Relaxed surfaces of CuTeSiAs (Pmn21)

Miller indices refer to the conventional cell with roughly a = 4.0 Å, b = 8.1 Å, c = 5.7 Å. A slab's termination, or an adsorbate's site, needn't be the most stable one. Unless it was free, the lattice is the bulk crystal's, which may come from another functional.

A (010) slab (4 As, 4 Cu, 4 Si and 4 Te atoms), relaxed in r2SCAN:
16
Lattice="4.0131 0 0 0 5.6726 0 0 0 28.4562" pbc="T T F"
Te 2.007 0.908 6.983
Cu 0 5.257 7.72
Si 2.007 2.028 9.208
As 0 3.451 9.166
Si 0 4.892 11.073
As 2.007 0.634 11.161
Cu 2.007 2.058 13.028
Te 0 3.583 13.218
Te 2.007 0.747 15.239
Cu 0 4.894 15.428
As 0 3.47 17.295
Si 2.007 2.055 17.383
Si 0 4.864 19.248
As 2.007 0.615 19.29
Cu 2.007 2.421 20.737
Te 0 3.745 21.473

A (010) slab with H added as an adsorbate (8 As, 8 Cu, 1 H, 8 Si and 8 Te atoms), relaxed in r2SCAN with the first 16 atoms held:
33
Lattice="4.0131 5.6726 0 -4.0131 5.6726 0 0 0 28.4562" pbc="T T F"
Te -2.007 6.581 5.733
Te 2.007 6.581 5.733
Cu 0 5.257 6.47
Cu 0 10.929 6.47
As 0 3.451 7.916
As 0 9.124 7.916
Si -2.007 7.7 7.958
Si 2.007 7.7 7.958
Si 0 4.892 9.823
Si 0 10.564 9.823
As -2.007 6.306 9.911
As 2.007 6.306 9.911
Cu -2.007 7.731 11.778
Cu 2.007 7.731 11.778
Te 0 3.583 11.968
Te 0 9.256 11.968
Te -2.007 6.431 13.994
Te 2.016 6.438 13.973
Cu 0.012 4.903 14.176
Cu -0.006 10.575 14.164
As -0.012 9.143 16.019
As -0.018 3.516 16.075
Si -2.031 7.779 16.14
Si 1.988 7.708 16.171
H -2.151 3.65 17.996
Si 0.14 5.015 18
As 2.17 6.268 18.031
As -1.891 6.396 18.072
Si 0.566 10.199 18.088
Cu 1.958 8.206 19.377
Cu -1.984 8.173 19.568
Te -0.009 3.823 20.22
Te -0.018 9.487 20.425

A (010) slab with H added as an adsorbate (8 As, 8 Cu, 1 H, 8 Si and 8 Te atoms), relaxed in r2SCAN with the first 16 atoms held:
33
Lattice="4.0131 5.6726 0 -4.0131 5.6726 0 0 0 28.4562" pbc="T T F"
Te -2.007 6.581 5.733
Te 2.007 6.581 5.733
Cu 0 5.257 6.47
Cu 0 10.929 6.47
As 0 3.451 7.916
As 0 9.124 7.916
Si -2.007 7.7 7.958
Si 2.007 7.7 7.958
Si 0 4.892 9.823
Si 0 10.564 9.823
As -2.007 6.306 9.911
As 2.007 6.306 9.911
Cu -2.007 7.731 11.778
Cu 2.007 7.731 11.778
Te 0 3.583 11.968
Te 0 9.256 11.968
Te -2.01 6.422 13.99
Te 2.01 6.422 13.99
Cu 0 10.575 14.141
Cu 0 4.89 14.198
As 0 9.109 15.966
As 0 3.512 16.113
Si -2.032 7.757 16.114
Si 2.032 7.757 16.114
Si 0 10.464 17.913
Si 0 5.037 18.017
As -2.089 6.29 18.015
As 2.089 6.29 18.015
H 0 1.782 19.257
Cu -1.505 2.417 19.491
Cu 1.505 2.417 19.491
Te 0 9.036 19.969
Te 0 4.285 20.433

A (010) slab (8 As, 8 Cu, 8 Si and 8 Te atoms), relaxed in r2SCAN with the first 16 atoms held:
32
Lattice="4.0131 5.6726 0 -4.0131 5.6726 0 0 0 28.4562" pbc="T T F"
Te -2.007 6.581 5.733
Te 2.007 6.581 5.733
Cu 0 5.257 6.47
Cu 0 10.929 6.47
As 0 3.451 7.916
As 0 9.124 7.916
Si -2.007 7.7 7.958
Si 2.007 7.7 7.958
Si 0 4.892 9.823
Si 0 10.564 9.823
As -2.007 6.306 9.911
As 2.007 6.306 9.911
Cu -2.007 7.731 11.778
Cu 2.007 7.731 11.778
Te 0 3.583 11.968
Te 0 9.256 11.968
Te -2.017 6.421 13.987
Te 1.996 6.421 13.985
Cu -0.011 4.894 14.175
Cu -0.012 10.566 14.178
As -0.014 3.468 16.041
As -0.012 9.142 16.046
Si -2.021 7.73 16.131
Si 1.992 7.73 16.129
Si -0.014 4.861 17.994
As -2.019 6.284 18.033
As 1.993 6.286 18.033
Si -0.017 10.539 17.999
Cu -2.038 8.089 19.482
Cu 1.968 8.091 19.481
Te -0.033 3.74 20.216
Te -0.034 9.419 20.225
